Relaxed crystal structures

Hg2P2Se6 (C2/c), relaxed in HSE06+D3:
{"group": "C2/c", "cell": {"a": 6.516, "b": 11.389, "c": 13.314, "beta": 98.67}, "sites": [["Hg", "8f", 0.1767, 0.0864, 0.4498], ["P", "8f", 0.2057, 0.2344, 0.9153], ["Se", "8f", 0.1252, 0.4206, 0.1246], ["Se", "8f", 0.1307, 0.2052, 0.6158], ["Se", "8f", 0.2081, 0.1116, 0.1626]]}

Tl2Hg3Se4 (C2/c), relaxed in HSE06+D3:
{"group": "C2/c", "cell": {"a": 11.89, "b": 6.922, "c": 12.896, "beta": 115.87}, "sites": [["Tl", "8f", 0.365, 0.661, 0.4544], ["Hg", "4e", 0, 0.6139, 0.25], ["Hg", "8f", 0.1597, 0.1323, 0.35], ["Se", "8f", 0.1721, 0.8493, 0.2366], ["Se", "8f", 0.0783, 0.3857, 0.435]]}

Hg3Se2S (C2), relaxed in HSE06+D3:
{"group": "C2", "cell": {"a": 7.232, "b": 4.214, "c": 9.562, "beta": 90.71}, "sites": [["Hg", "2a", 0, 0.71, 0], ["Hg", "4c", 0.8477, 0.1887, 0.3388], ["Se", "4c", 0.737, 0.779, 0.1688], ["S", "2b", 0, 0.5385, 0.5]]}

Tl2Hg3Se3S (Cc), relaxed in HSE06+D3:
{"group": "Cc", "cell": {"a": 11.737, "b": 6.833, "c": 13.126, "beta": 116.99}, "sites": [["Tl", "4a", 0.362, 0.666, 0.452], ["Tl", "4a", 0.6301, 0.6495, 0.0512], ["Hg", "4a", 0.001, 0.6237, 0.2476], ["Hg", "4a", 0.1499, 0.1266, 0.3436], ["Hg", "4a", 0.8288, 0.1341, 0.1476], ["S", "4a", 0.1713, 0.8525, 0.2427], ["Se", "4a", 0.8243, 0.8505, 0.2644], ["Se", "4a", 0.078, 0.3893, 0.4307], ["Se", "4a", 0.9162, 0.3896, 0.0674]]}

HgAu2Se2 (C2/m), relaxed in HSE06+D3:
{"group": "C2/m", "cell": {"a": 6.456, "b": 5.902, "c": 6.3, "beta": 92.1}, "sites": [["Hg", "2b", 0, 0.5, 0], ["Au", "4f", 0.25, 0.25, 0.5], ["Se", "4i", 0.8354, 0, 0.2058]]}

Tl2HgSnSe4 (I-42m), relaxed in HSE06+D3:
{"group": "I-42m", "cell": {"a": 7.896, "c": 6.835}, "sites": [["Tl", "4c", 0, 0.5, 0], ["Hg", "2b", 0, 0, 0.5], ["Sn", "2a", 0, 0, 0], ["Se", "8i", 0.177, 0.177, 0.233]]}

TlHgAuSe2 (P2/c), relaxed in HSE06+D3:
{"group": "P2/c", "cell": {"a": 6.205, "b": 5.811, "c": 7.569, "beta": 106.25}, "sites": [["Tl", "2e", 0, 0.3414, 0.25], ["Hg", "2f", 0.5, 0.9689, 0.25], ["Au", "2b", 0.5, 0.5, 0], ["Se", "4g", 0.2329, 0.1858, 0.951]]}

HgPt2Se3 (P-3m1), relaxed in HSE06+D3:
{"group": "P-3m1", "cell": {"a": 7.353, "c": 5.147}, "sites": [["Pt", "1a", 0, 0, 0], ["Pt", "3e", 0.5, 0, 0], ["Hg", "2d", "1/3", "2/3", 0.352], ["Se", "6i", 0.8288, 0.1712, 0.2437]]}

Tl2Hg3Se3S (P-1), relaxed in HSE06+D3:
{"group": "P-1", "cell": {"a": 6.833, "b": 6.815, "c": 12.932, "alpha": 112.28, "beta": 112.18, "gamma": 60.16}, "sites": [["Tl", "2i", 0.6995, 0.0293, 0.4531], ["Tl", "2i", 0.9871, 0.2835, 0.0507], ["Hg", "2i", 0.3824, 0.6294, 0.2471], ["Hg", "2i", 0.0314, 0.2867, 0.3482], ["Hg", "2i", 0.695, 0.9756, 0.1512], ["S", "2i", 0.3244, 0.0281, 0.244], ["Se", "2i", 0.98, 0.6776, 0.2633], ["Se", "2i", 0.6906, 0.4654, 0.4301], ["Se", "2i", 0.5305, 0.3106, 0.0647]]}
